Crystal record: BaAs2Bi (C2/m)

BaAs2Bi was built from BaAs2P (C2/m; itself a constructed crystal) by replacing P by Bi.

How was it computed?
The geometry is from r2SCAN (our DFT code, 500 eV cutoff) under symmetry constraints. Single-point runs followed with the hybrid HSE06 (VASP). Values from PBEsol (our DFT code) and the machine-learned potential MACE-MPA-0 follow a separate relaxation.

Computing times, on virtual CPUs of a shared AMD EPYC server
Method | k-points | One run
r2SCAN (our DFT code) | 6×6×9 | 4 min on 1 CPU
r2SCAN (VASP) | 6×6×9 | not given
PBEsol (our DFT code) | 6×6×9 | 2 min on 1 CPU
revTPSS (VASP) | 6×6×9 | not given
LMBJ (VASP) | 6×6×9 | not given
HSE06 (VASP) | 6×6×8 | not given
HISS (our DFT code) | 6×6×9 | 66 s on 12 CPUs
MACE-MPA-0 | n/a | under 1 s on 1 CPU
One run is the wall time to compute the 8-atom cell from scratch, at fixed geometry with those k-points, plus any analysis of its bands, orbitals and charges, which differs between methods. HSE06 (VASP) takes its exact exchange from every second k-point along each axis.

Spin-orbit coupling is left out of the properties listed below, though the crystal holds Bi.

Where are the atoms?
data_BaAs2Bi
_symmetry_space_group_name_H-M 'C2/m'
_symmetry_Int_Tables_number 12
_cell_length_a 12.589
_cell_length_b 8.324
_cell_length_c 5.264
_cell_angle_alpha 90
_cell_angle_beta 112.43
_cell_angle_gamma 90
loop_
_atom_site_label
_atom_site_fract_x
_atom_site_fract_y
_atom_site_fract_z
Bi1 0.6204 0 0.025
As1 0.4068 0.2608 0.3069
Ba1 0.162 0 0.2802

What does the calculation predict?
Property | r2SCAN | HSE06 | PBEsol | MACE-MPA-0
Band gap (eV) | 0.25 | 0.52 | 0.00 | n/a
Formation energy (eV/atom) | −0.658 | n/a | −0.517 | −0.519
Volume per atom (Å³) | 31.87 | n/a | 29.98 | 31.85
Bulk modulus (GPa) | n/a | n/a | 32 | 32
Shear modulus (GPa) | n/a | n/a | 15 | 11
Debye temperature from elasticity (K) | n/a | n/a | 157 | 137
Highest TO phonon at Γ (cm⁻¹) | 230 | n/a | 218 | 191

What is known of its stability?
At 0 K, r2SCAN finds no imaginary vibration at the zone centre, though MACE-MPA-0 finds a vibration that is very soft or unstable.